Relaxed surfaces of MgSn3Pt2 (I-42d)

Miller indices refer to the conventional cell with roughly a = 6.4 Å, c = 12.7 Å. A slab's termination, or an adsorbate's site, needn't be the most stable one. Unless it was free, the lattice is the bulk crystal's, which may come from another functional.

A (112) slab (6 Mg, 12 Pt and 18 Sn atoms), relaxed in PBEsol with the first 12 atoms held:
36
Lattice="7.7769 0 0 0 8.9973 0 0 0 23.5464" pbc="T T F"
Sn 7.688 4.499 10.83
Sn 3.8 6.748 10.83
Sn 0.059 0 10.934
Sn 3.947 2.249 10.934
Pt 1.296 2.279 11.775
Pt 5.15 4.529 11.824
Pt 1.261 6.718 11.824
Pt 5.184 8.967 11.775
Mg 2.572 0 12.717
Mg 6.461 2.249 12.717
Sn 2.572 4.499 12.717
Sn 6.461 6.748 12.717
Sn 6.437 2.298 7.196
Sn 2.548 8.948 7.196
Sn 2.641 4.552 7.349
Sn 6.529 6.695 7.349
Pt 7.77 0.009 8.182
Pt 3.881 2.241 8.182
Pt 0.034 4.473 8.154
Pt 3.922 6.773 8.154
Sn 5.198 0.014 9.028
Sn 1.309 2.236 9.028
Mg 5.18 4.486 9.062
Mg 1.291 6.761 9.062
Sn 5.116 0.048 14.534
Sn 1.228 2.201 14.534
Sn 5.228 4.475 14.657
Sn 1.34 6.772 14.657
Pt 2.566 0.032 15.413
Pt 6.455 2.218 15.413
Pt 2.601 4.443 15.368
Pt 6.489 6.803 15.368
Mg 0.024 4.495 16.097
Mg 3.912 6.752 16.097
Sn 7.722 0.005 16.462
Sn 3.834 2.245 16.462

A (110) slab (6 Mg, 12 Pt and 18 Sn atoms), relaxed in PBEsol:
36
Lattice="7.7769 0 0 -2.5723 7.3392 0 0 0 25.6267" pbc="T T F"
Sn -1.239 3.648 7.013
Sn 1.33 1.786 7.109
Sn 3.901 5.56 7.17
Pt -1.329 6.416 7.349
Mg 3.799 0.059 7.365
Pt 3.915 2.803 7.353
Sn 5.321 1.816 9.407
Pt 0.045 2.766 9.448
Sn 2.566 3.67 9.434
Pt 2.591 6.383 9.444
Mg 0 0.018 9.487
Sn -0.082 5.484 9.475
Pt 3.894 2.726 11.609
Sn 3.883 0.004 11.653
Sn 1.235 1.875 11.723
Mg -1.277 3.652 11.718
Sn 3.986 5.446 11.678
Pt -1.267 6.437 11.757
Sn 5.124 1.875 13.903
Mg 2.612 3.652 13.908
Sn 0.098 5.446 13.949
Pt 2.622 6.437 13.869
Sn 7.771 0.004 13.974
Pt 0.005 2.726 14.018
Mg 3.888 0.018 16.14
Sn 1.433 1.816 16.22
Pt 3.933 2.766 16.179
Sn 6.455 3.67 16.192
Sn 3.807 5.484 16.152
Pt -1.297 6.383 16.183
Mg 7.688 0.059 18.262
Pt 0.026 2.803 18.273
Pt 2.559 6.416 18.278
Sn 5.218 1.786 18.517
Sn 0.012 5.56 18.457
Sn 2.649 3.648 18.613

A (111) slab (10 Mg, 20 Pt and 30 Sn atoms), relaxed in PBEsol with the first 20 atoms held:
60
Lattice="8.9973 0 0 -4.4987 13.4614 0 0 0 24.9503" pbc="T T F"
Pt 0.03 6.732 10.872
Pt 4.469 6.712 10.929
Sn 4.499 1.401 11.4
Mg -2.249 8.217 11.43
Sn 2.249 8.217 11.43
Sn 0 1.571 11.461
Pt 6.718 2.991 11.932
Pt 2.279 2.971 11.989
Mg 0 4.476 12.49
Sn 4.499 4.476 12.49
Sn -2.249 11.121 12.46
Sn 2.249 11.292 12.521
Pt -0.03 12.691 13.049
Pt 4.529 12.711 12.992
Sn 0 7.38 13.52
Sn 2.249 0.734 13.55
Mg 6.748 0.734 13.55
Sn 4.499 7.55 13.581
Pt -2.219 8.95 14.109
Pt 2.219 8.97 14.052
Sn 0.032 2.901 7.242
Sn 4.468 3.037 7.292
Pt 2.21 4.387 7.853
Pt 6.783 4.377 7.91
Sn -0.004 6.037 8.101
Sn 2.198 12.613 8.225
Mg 4.499 5.849 8.356
Sn -2.209 12.756 8.356
Pt -0.014 0.702 8.841
Pt 4.515 0.739 8.791
Sn 4.544 8.917 9.242
Sn 6.744 2.15 9.333
Sn -0.049 9.029 9.275
Mg 2.249 2.184 9.353
Pt -2.275 10.462 9.829
Pt 2.262 10.425 9.888
Sn 2.189 5.163 10.36
Sn 6.797 5.325 10.397
Mg 0.011 11.929 10.382
Sn 4.484 11.928 10.353
Sn 6.802 3.683 14.596
Sn -0.015 10.402 14.571
Mg 4.515 10.44 14.555
Sn 2.221 3.859 14.69
Pt 4.566 5.267 15.039
Pt -0.043 5.242 15.133
Mg 2.262 6.728 15.593
Sn 4.45 13.423 15.642
Sn 4.542 0.067 15.74
Sn 6.74 6.706 15.886
Pt 2.2 1.498 16.089
Pt 6.783 1.481 16.149
Mg 4.504 2.962 16.438
Sn 0.001 2.991 16.822
Sn 2.3 9.641 16.751
Sn -2.263 9.674 16.848
Pt 0.047 11.173 17.065
Pt 4.489 11.171 17.053
Mg -2.246 12.616 17.426
Sn 2.268 12.663 17.811

A (102) slab (10 Mg, 20 Pt and 30 Sn atoms), relaxed in PBEsol:
60
Lattice="6.3621 0 0 0 17.9687 0 0 0 23.4325" pbc="T T F"
Sn 0.035 2.15 7.03
Sn 3.235 11.28 7.139
Sn 6.316 15.603 7.147
Sn 3.221 15.722 7.109
Sn 0.083 6.833 7.17
Mg 3.082 2.15 7.306
Mg 3.073 6.718 7.338
Sn 6.334 11.276 7.317
Pt 1.461 4.458 7.356
Pt 1.568 9.075 7.38
Pt 1.597 13.465 7.42
Pt 1.545 17.859 7.395
Pt 4.811 2.211 9.404
Sn 3.191 4.402 9.369
Pt 4.825 6.711 9.398
Sn 3.262 8.979 9.395
Sn 6.312 4.47 9.487
Mg 0.02 8.973 9.499
Sn 3.208 13.539 9.545
Mg 6.357 13.466 9.534
Pt 4.771 15.735 9.523
Sn 3.178 17.94 9.527
Sn 6.318 17.957 9.488
Pt 4.741 11.247 9.574
Pt 1.611 4.489 11.64
Sn 3.21 6.694 11.62
Mg 3.194 2.218 11.655
Sn 0.042 6.786 11.743
Pt 1.71 8.965 11.716
Sn 0.042 11.143 11.69
Sn 0.02 15.65 11.68
Pt 1.55 17.949 11.716
Sn 0.02 2.28 11.752
Sn 3.21 11.236 11.812
Pt 1.611 13.441 11.792
Mg 3.194 15.712 11.778
Pt 4.771 2.195 13.909
Sn 3.208 4.391 13.888
Mg 6.357 4.464 13.899
Pt 4.741 6.683 13.859
Mg 0.02 8.957 13.934
Sn 6.312 13.46 13.945
Sn 6.318 17.942 13.944
Sn 3.178 17.958 13.906
Sn 3.262 8.951 14.038
Pt 4.825 11.218 14.034
Pt 4.811 15.719 14.028
Sn 3.191 13.528 14.064
Pt 1.545 0.071 16.037
Pt 1.597 4.465 16.012
Sn 6.334 6.654 16.116
Pt 1.568 8.855 16.052
Mg 3.073 11.211 16.094
Pt 1.461 13.472 16.076
Mg 3.082 15.78 16.127
Sn 3.221 2.207 16.324
Sn 6.316 2.327 16.285
Sn 3.235 6.65 16.294
Sn 0.083 11.097 16.263
Sn 0.035 15.78 16.403
